Relaxed surfaces of RbAlSi3O8 (P-1)

Miller indices refer to the conventional cell with roughly a = 7.4 Å, b = 7.8 Å, c = 8.1 Å, alpha = 111.2°, beta = 105.4°, gamma = 103.3°. A slab's termination, or an adsorbate's site, needn't be the most stable one. Unless it was free, the lattice is the bulk crystal's, which may come from another functional.

A (001) slab (6 Al, 48 O, 6 Rb and 18 Si atoms), relaxed in r2SCAN+rVV10 with the first 30 atoms held:
78
Lattice="7.2464 0 0 -1.9284 7.4686 0 0 0 38.2049" pbc="T T F"
O 4.925 0.514 14.779
Si -0.374 3.748 14.996
Si 4.893 0.517 16.38
O -0.406 3.752 16.597
O 2.679 6.422 16.792
O 3.602 1.372 16.902
O 6.244 1.013 17.073
Rb -0.585 6.647 17.15
O 3.086 3.931 17.279
Al -0.272 2.451 17.742
Si 2.9 2.433 17.898
Si 2.849 5.371 18.016
O 1.377 2.005 18.092
O 4.198 5.775 18.833
O 1.558 5.331 18.939
O 6.241 2.846 19.266
O 3.601 2.402 19.372
O -0.825 6.172 20.112
Si 4.949 2.806 20.189
Si 4.899 5.744 20.306
Al 0.824 5.726 20.463
O 4.712 4.246 20.926
Rb 1.137 1.53 21.055
O 1.554 7.164 21.132
O 4.197 6.805 21.302
O 5.119 1.755 21.413
O 0.958 4.425 21.607
Si 4.834 0.191 21.825
Si 0.926 4.429 23.209
O 4.802 0.195 23.426
O -0.973 4.162 7.835
Rb 3.617 4.198 8.024
Si -0.518 4.077 9.314
O 0.984 4.691 9.696
O -0.553 2.546 9.923
O 5.673 4.9 10.307
O 7.133 0.033 10.523
Al 1.649 5.511 11.002
Si 6.845 1.527 11.149
O 3.32 5.674 11.081
Si 4.898 6.028 11.121
O 0.925 2.003 11.987
O 5.579 1.405 12.108
O 0.785 6.158 12.295
O 5.394 5.998 12.685
O 3.166 2.292 13.316
Si 1.64 1.882 13.436
Si -0.411 6.334 13.359
Al 4.814 1.812 13.6
O 1.468 0.352 14
O 5.531 3.243 14.307
Rb 3.188 5.018 14.344
O 0.937 2.918 14.477
O -0.142 5.332 14.6
O 0.694 2.845 23.605
O -0.385 5.259 23.727
Rb 4.61 3.159 23.861
O 2.267 4.934 23.898
O 1.013 0.357 24.205
Al 2.984 6.365 24.605
Si 0.963 1.844 24.846
Si -1.088 6.295 24.769
O 4.632 5.885 24.889
O 2.405 2.179 25.52
O -0.233 2.019 25.91
O 2.219 6.772 26.097
O -0.373 6.174 26.218
Si 2.901 2.149 27.084
O 4.479 2.503 27.124
Si 0.953 6.65 27.056
Al 6.15 2.666 27.203
O 2.593 0.676 27.682
O 2.126 3.277 27.898
O 1.105 5.631 28.282
O -0.432 3.486 28.508
Si 1.07 4.1 28.891
Rb 4.181 3.979 30.181
O 1.525 4.015 30.37
